Relaxed structures from a DFT study of Ru at the Σ9 (114)[1-10] symmetric tilt grain boundary in bcc Mo

They can include metastable forms and reference structures, such as a clean host or a free molecule. Learned potentials proposed many of the starting structures, and made any amorphous part.

A bicrystal and its third vector (Mo143Ru), relaxed in r2SCAN:
144
Lattice="8.9117 0 0 0 9.4523 0.0044 -0.0001 0.0126 27.2467" pbc="T T T"
Mo 1.113 3.699 0.084
Mo 5.568 3.698 0.083
Mo 3.339 8.425 0.084
Mo 7.798 8.425 0.084
Mo 1.113 1.068 0.284
Mo 5.568 1.066 0.287
Mo 3.342 5.795 0.294
Mo 7.795 5.795 0.294
Mo 3.341 3.188 1.465
Mo 7.796 3.188 1.465
Mo 1.113 7.915 1.466
Mo 5.568 7.917 1.464
Mo 3.341 0.625 2.09
Mo 7.796 0.625 2.09
Mo 1.113 5.35 2.086
Mo 5.568 5.352 2.085
Mo 1.113 2.662 2.864
Mo 5.568 2.662 2.865
Mo 3.34 7.389 2.864
Mo 7.797 7.389 2.864
Mo 1.113 0.064 3.555
Mo 5.568 0.064 3.556
Mo 3.34 4.79 3.557
Mo 7.797 4.79 3.557
Mo 5.568 6.86 4.348
Mo 3.341 2.132 4.35
Mo 7.796 2.132 4.35
Mo 1.113 6.861 4.351
Mo 1.113 4.257 5.048
Mo 5.568 4.258 5.046
Mo 3.341 8.984 5.05
Mo 7.796 8.984 5.05
Mo 1.113 1.628 5.819
Mo 5.569 1.628 5.817
Mo 3.34 6.353 5.816
Mo 7.798 6.353 5.816
Mo 3.341 3.74 6.531
Mo 7.796 3.74 6.531
Mo 1.113 8.468 6.524
Mo 5.569 8.467 6.527
Mo 3.339 1.094 7.327
Mo 7.798 1.094 7.327
Mo 1.113 5.823 7.323
Mo 5.569 5.824 7.321
Mo 1.113 3.209 8.033
Mo 5.569 3.211 8.019
Mo 3.341 7.938 8.031
Mo 7.796 7.938 8.031
Mo 1.113 0.584 8.798
Mo 5.569 0.586 8.786
Mo 3.343 5.308 8.784
Mo 7.795 5.308 8.784
Mo 3.344 2.699 9.509
Mo 7.794 2.699 9.509
Mo 1.113 7.425 9.487
Mo 5.569 7.434 9.499
Mo 3.334 0.042 10.302
Mo 7.803 0.042 10.303
Mo 1.113 4.762 10.285
Mo 5.569 4.773 10.285
Mo 1.113 2.166 11.014
Mo 5.569 2.176 10.972
Mo 3.335 6.901 10.986
Mo 7.802 6.901 10.986
Mo 3.34 4.194 11.718
Mo 7.798 4.194 11.718
Mo 1.113 8.932 11.75
Mo 5.569 8.927 11.711
Mo 3.339 1.661 12.394
Mo 7.798 1.661 12.394
Mo 1.113 6.377 12.367
Mo 5.569 6.384 12.371
Ru 1.113 1.032 13.71
Mo 5.569 1.056 13.713
Mo 3.332 5.773 13.712
Mo 7.806 5.773 13.712
Mo 1.113 3.688 13.828
Mo 5.569 3.691 13.897
Mo 3.286 8.432 13.861
Mo 7.851 8.432 13.861
Mo 3.337 1.567 15.063
Mo 7.801 1.567 15.063
Mo 1.113 6.306 15.09
Mo 5.569 6.301 15.073
Mo 3.338 4.126 15.696
Mo 7.799 4.126 15.696
Mo 1.113 8.867 15.678
Mo 5.569 8.861 15.704
Mo 1.113 2.094 16.444
Mo 5.569 2.099 16.486
Mo 3.335 6.83 16.471
Mo 7.803 6.83 16.471
Mo 1.113 4.688 17.164
Mo 5.569 4.696 17.159
Mo 3.336 9.419 17.154
Mo 7.801 9.419 17.154
Mo 3.344 2.62 17.946
Mo 7.793 2.62 17.946
Mo 1.113 7.344 17.97
Mo 5.569 7.353 17.956
Mo 1.113 0.5 18.648
Mo 5.569 0.5 18.658
Mo 3.342 5.222 18.657
Mo 7.795 5.222 18.657
Mo 1.113 3.127 19.416
Mo 5.568 3.129 19.429
Mo 3.341 7.855 19.42
Mo 7.796 7.855 19.42
Mo 3.34 1.016 20.13
Mo 7.797 1.016 20.13
Mo 1.113 5.743 20.133
Mo 5.568 5.743 20.133
Mo 3.34 3.66 20.925
Mo 7.796 3.66 20.925
Mo 1.113 8.388 20.932
Mo 5.568 8.388 20.93
Mo 1.113 1.548 21.633
Mo 5.568 1.547 21.634
Mo 3.34 6.273 21.635
Mo 7.797 6.273 21.635
Mo 1.112 4.173 22.39
Mo 5.568 4.172 22.392
Mo 3.34 8.899 22.39
Mo 7.797 8.899 22.39
Mo 3.34 2.051 23.106
Mo 7.797 2.051 23.106
Mo 1.112 6.779 23.105
Mo 5.568 6.779 23.107
Mo 3.34 4.713 23.892
Mo 7.797 4.713 23.892
Mo 1.112 9.44 23.895
Mo 5.568 9.439 23.894
Mo 1.112 2.588 24.602
Mo 5.568 2.588 24.601
Mo 3.34 7.314 24.602
Mo 7.797 7.314 24.602
Mo 3.34 0.561 25.317
Mo 7.796 0.561 25.317
Mo 1.112 5.287 25.319
Mo 5.568 5.286 25.319
Mo 3.341 3.11 25.987
Mo 7.795 3.11 25.987
Mo 1.112 7.837 25.987
Mo 5.568 7.836 25.988
